Relaxed structures: F-43m Li2AgSb(110) on I-42d CuInSe2(110)

3 cells of Li2AgSb(110) on 2 of CuInSe2(110), with [1-1-2] along [1-10]; the film is strained by +1.8% and +1.5% in the plane and −0.5% along its normal. The learned potential PET-MAD placed the film on the substrate, for up to three pairs of terminations. DFT then relaxed up to 6 Å on each side of the interface, with the rest of the substrate held and the rest of the film rigid, and the same atoms of each slab alone.

The interface (30 Ag, 22 Cu, 22 In, 60 Li, 30 Sb and 44 Se atoms), relaxed in r2SCAN+rVV10:
208
Lattice="4.7131 6.689 0 -9.4933 6.689 0 0 0 57.6" pbc="T T F"
Se -6.941 7.616 6.692
Se 0.162 7.616 6.692
Se -2.388 4.078 6.859
Se -4.778 10.767 6.859
In -9.012 6.515 7.564
In -1.908 6.515 7.564
Cu -6.826 9.763 7.581
Cu 0.277 9.763 7.581
Cu -6.184 6.815 8.802
Cu 0.919 6.815 8.802
Se -5.91 4.343 8.905
Se 1.193 4.343 8.905
In -1.187 3.265 9.006
In -3.577 9.954 9.006
Se -3.761 7.378 9.137
Se 3.342 7.378 9.137
Se -7.209 7.451 10.905
Se -0.106 7.451 10.905
In -4.744 3.377 11.029
In 2.359 3.377 11.029
Cu -2.399 6.683 11.012
Cu 4.705 6.683 11.012
Se -2.302 4.273 11.163
Se -4.692 10.962 11.163
Se -1.115 0.937 12.953
Se -3.506 7.626 12.953
Cu -1.195 3.345 13.077
In -5.942 6.689 13.077
In 1.161 6.689 13.077
Cu -3.585 10.034 13.077
Se 1.099 4.08 13.2
Se -1.291 10.769 13.2
Se -2.453 4.08 14.999
Se -4.843 10.769 14.999
In 0 0 15.123
Cu -4.747 3.344 15.123
Cu 2.357 3.344 15.123
In -2.39 6.689 15.123
Se -7.057 7.626 15.246
Se 0.046 7.626 15.246
Se -5.862 4.282 17.045
Se 1.241 4.282 17.045
In -1.195 3.345 17.168
Cu -5.942 6.689 17.168
Cu 1.161 6.689 17.168
In -3.585 10.034 17.168
Se -3.648 7.424 17.292
Se 3.455 7.424 17.292
Se -7.199 7.424 19.09
Se -0.096 7.424 19.09
Cu 0 0 19.214
In -4.747 3.344 19.214
In 2.357 3.344 19.214
Cu -2.39 6.689 19.214
Se -2.31 4.282 19.337
Se -4.701 10.971 19.337
Se -1.115 0.937 21.136
Se -3.506 7.626 21.136
Cu -1.195 3.345 21.26
In -5.942 6.689 21.26
In 1.161 6.689 21.26
Cu -3.585 10.034 21.26
Se 1.099 4.08 21.383
Se -1.291 10.769 21.383
Se -2.425 4.06 23.186
Se -4.808 10.754 23.156
Cu -4.724 3.341 23.297
In -2.418 6.659 23.31
Cu -7.096 10.038 23.272
In -4.791 13.348 23.284
Se -7.093 7.639 23.423
Se 0.006 7.63 23.417
In -0.945 3.304 25.217
Se -5.763 4.352 25.225
Se 1.431 4.293 25.254
In -3.462 10.088 25.289
Cu 1.021 6.645 25.389
Se 3.344 7.419 25.379
Se -3.847 7.477 25.418
Cu -6.231 6.694 25.47
Cu -2.13 6.558 26.697
Cu -4.554 13.079 26.709
Se -0.149 7.637 27.243
Se -2.031 4.271 27.361
In -4.625 3.532 27.465
Se -7.321 7.396 27.499
Se -4.593 10.864 27.47
In 2.249 3.417 27.693
Li -4.846 7.225 28.229
Li -0.183 5.724 28.767
Li 0.453 1.479 29.645
Li -2.124 3.21 29.765
Li -2.851 9.914 29.838
Li -5.112 11.857 29.84
Sb -4.592 4.732 29.999
Sb 2.307 6.988 30.001
Ag -6.789 6.462 30.132
Ag 1.543 4.213 30.191
Ag -0.075 8.542 30.214
Sb -5.715 9.093 30.36
Li 0.477 6.239 32.053
Li -4.874 6.929 32.133
Sb -0.312 3.492 32.198
Sb -1.911 7.879 32.237
Ag -2.62 5.123 32.252
Li -7.509 8.472 32.294
Li 1.433 8.977 32.349
Li -1.211 10.646 32.278
Sb -3.531 12.405 32.347
Ag -0.972 0.71 32.38
Li 3.069 4.617 32.354
Ag -4.052 9.667 32.483
Li 0.495 1.315 34.594
Li -1.878 2.987 34.594
Ag 1.279 4.103 34.594
Sb -4.254 4.659 34.594
Li -1.099 5.774 34.594
Ag -6.621 6.333 34.594
Sb 2.052 6.888 34.594
Li -3.471 7.446 34.594
Ag -0.315 8.562 34.594
Sb -5.848 9.118 34.594
Li -2.692 10.233 34.594
Li -5.065 11.906 34.594
Sb -0.305 3.544 36.908
Li 2.851 4.659 36.908
Ag -2.671 5.218 36.909
Li 0.479 6.332 36.909
Li -5.049 6.889 36.908
Ag 3.635 7.448 36.909
Sb -1.898 8.003 36.908
Li -7.421 8.561 36.909
Li 1.258 9.119 36.908
Ag -4.265 9.677 36.909
Li -1.115 10.791 36.909
Sb -3.491 12.463 36.908
Li 0.495 1.315 39.224
Li -1.878 2.987 39.224
Ag 1.279 4.103 39.224
Sb -4.254 4.659 39.224
Li -1.099 5.774 39.224
Ag -6.621 6.333 39.224
Sb 2.052 6.888 39.224
Li -3.471 7.446 39.224
Ag -0.315 8.562 39.224
Sb -5.848 9.118 39.224
Li -2.692 10.233 39.224
Li -5.065 11.906 39.224
Sb -0.305 3.544 41.539
Li 2.851 4.659 41.539
Ag -2.671 5.218 41.539
Li 0.479 6.332 41.539
Li -5.049 6.889 41.539
Ag 3.635 7.448 41.539
Sb -1.898 8.003 41.539
Li -7.421 8.561 41.539
Li 1.258 9.119 41.539
Ag -4.265 9.677 41.539
Li -1.115 10.791 41.539
Sb -3.491 12.463 41.539
Li 0.495 1.315 43.853
Li -1.878 2.987 43.854
Ag 1.279 4.103 43.854
Sb -4.254 4.659 43.854
Li -1.099 5.774 43.853
Ag -6.621 6.333 43.854
Sb 2.052 6.888 43.854
Li -3.471 7.446 43.854
Ag -0.315 8.562 43.854
Sb -5.848 9.118 43.854
Li -2.692 10.233 43.853
Li -5.065 11.906 43.854
Sb -0.305 3.544 46.169
Li 2.851 4.659 46.169
Ag -2.671 5.218 46.169
Li 0.479 6.332 46.169
Li -5.049 6.889 46.169
Ag 3.635 7.448 46.169
Sb -1.898 8.003 46.169
Li -7.421 8.561 46.169
Li 1.258 9.119 46.169
Ag -4.265 9.677 46.169
Li -1.115 10.791 46.169
Sb -3.491 12.463 46.169
Li 0.606 1.349 48.338
Li -0.987 5.808 48.338
Li -2.581 10.268 48.338
Li -1.753 3.025 48.483
Ag 1.208 4.073 48.518
Sb -4.312 4.635 48.538
Ag -6.692 6.303 48.518
Sb 1.995 6.864 48.538
Li -3.347 7.484 48.483
Ag -0.385 8.533 48.518
Sb -5.905 9.094 48.538
Li -4.94 11.943 48.483
Ag -0.846 0.837 50.479
Ag -2.439 5.297 50.479
Ag -4.033 9.756 50.479
Li -3.318 2.475 50.58
Li 2.988 4.705 50.58
Li -4.912 6.935 50.58
Li 0.214 6.242 50.841
Li -7.686 8.472 50.841
Li -1.379 10.701 50.841
Sb -0.329 3.535 50.915
Sb -1.922 7.994 50.915
Sb -3.515 12.454 50.915

The strained slab of F-43m Li2AgSb(110) alone (30 Ag, 60 Li and 30 Sb atoms), relaxed in r2SCAN+rVV10:
120
Lattice="4.7131 6.689 0 -9.4933 6.689 0 0 0 35.84" pbc="T T F"
Li -4.611 7.026 6.688
Sb 2.055 6.873 8.03
Sb -4.185 4.707 8.065
Sb -5.807 9.051 8.082
Li -5.316 11.811 8.146
Li -2.079 2.879 8.193
Li 0.643 1.361 8.449
Li -1.163 5.968 8.36
Li -2.671 9.995 8.416
Ag 1.546 4.175 8.496
Ag -6.479 6.304 8.544
Ag -0.009 8.683 8.508
Li -4.325 7.08 9.776
Sb -0.294 3.47 10.447
Li -5.685 4.291 10.475
Ag -2.627 5.126 10.542
Li 0.612 6.318 10.46
Ag 3.524 7.39 10.457
Sb -1.84 8.013 10.489
Li -7.108 8.4 10.521
Ag -4.312 9.651 10.547
Sb -3.589 12.409 10.469
Li -3.374 2.424 10.712
Li 2.947 4.647 10.679
Li 0.514 1.296 12.826
Li -1.859 2.969 12.826
Ag 1.298 4.085 12.826
Sb -4.235 4.64 12.826
Li -1.079 5.755 12.826
Ag -6.602 6.314 12.826
Sb 2.071 6.87 12.826
Li -3.452 7.428 12.826
Ag -0.295 8.544 12.826
Sb -5.828 9.099 12.826
Li -2.673 10.215 12.826
Li -5.045 11.887 12.826
Sb -0.285 3.525 15.141
Li 2.871 4.641 15.141
Ag -2.652 5.199 15.141
Li 0.498 6.313 15.141
Li -5.029 6.87 15.141
Ag 3.655 7.429 15.141
Sb -1.878 7.985 15.141
Li -7.402 8.543 15.141
Li 1.277 9.1 15.141
Ag -4.245 9.659 15.141
Li -1.095 10.772 15.141
Sb -3.472 12.444 15.141
Li 0.514 1.296 17.456
Li -1.859 2.969 17.456
Ag 1.298 4.085 17.456
Sb -4.235 4.64 17.456
Li -1.079 5.755 17.456
Ag -6.602 6.314 17.456
Sb 2.071 6.87 17.456
Li -3.452 7.428 17.456
Ag -0.295 8.544 17.456
Sb -5.828 9.099 17.456
Li -2.673 10.215 17.456
Li -5.045 11.887 17.456
Sb -0.285 3.525 19.771
Li 2.871 4.641 19.771
Ag -2.652 5.199 19.771
Li 0.498 6.313 19.771
Li -5.029 6.87 19.771
Ag 3.655 7.429 19.771
Sb -1.878 7.985 19.771
Li -7.402 8.543 19.771
Li 1.277 9.1 19.771
Ag -4.245 9.659 19.771
Li -1.095 10.772 19.771
Sb -3.472 12.444 19.771
Li 0.514 1.296 22.086
Li -1.859 2.969 22.086
Ag 1.298 4.085 22.086
Sb -4.235 4.64 22.086
Li -1.079 5.755 22.086
Ag -6.602 6.314 22.086
Sb 2.071 6.87 22.086
Li -3.452 7.428 22.086
Ag -0.295 8.544 22.086
Sb -5.828 9.099 22.086
Li -2.673 10.215 22.086
Li -5.045 11.887 22.086
Sb -0.285 3.525 24.401
Li 2.871 4.641 24.401
Ag -2.652 5.199 24.401
Li 0.498 6.313 24.401
Li -5.029 6.87 24.401
Ag 3.655 7.429 24.401
Sb -1.878 7.985 24.401
Li -7.402 8.543 24.401
Li 1.277 9.1 24.401
Ag -4.245 9.659 24.401
Li -1.095 10.772 24.401
Sb -3.472 12.444 24.401
Li 0.626 1.33 26.57
Li -0.968 5.79 26.57
Li -2.561 10.249 26.57
Li -1.734 3.006 26.716
Li -3.327 7.465 26.716
Li -4.921 11.925 26.716
Ag 1.228 4.055 26.75
Sb -4.292 4.616 26.77
Ag -6.672 6.284 26.75
Sb 2.014 6.846 26.77
Ag -0.366 8.514 26.75
Sb -5.886 9.075 26.77
Ag -0.826 0.819 28.711
Ag -2.42 5.278 28.711
Ag -4.013 9.738 28.711
Li -3.299 2.457 28.812
Li 3.008 4.686 28.812
Li -4.892 6.916 28.812
Sb -0.309 3.517 29.147
Li 0.234 6.223 29.073
Sb -1.903 7.976 29.147
Li -7.666 8.453 29.073
Li -1.36 10.683 29.073
Sb -3.496 12.435 29.147
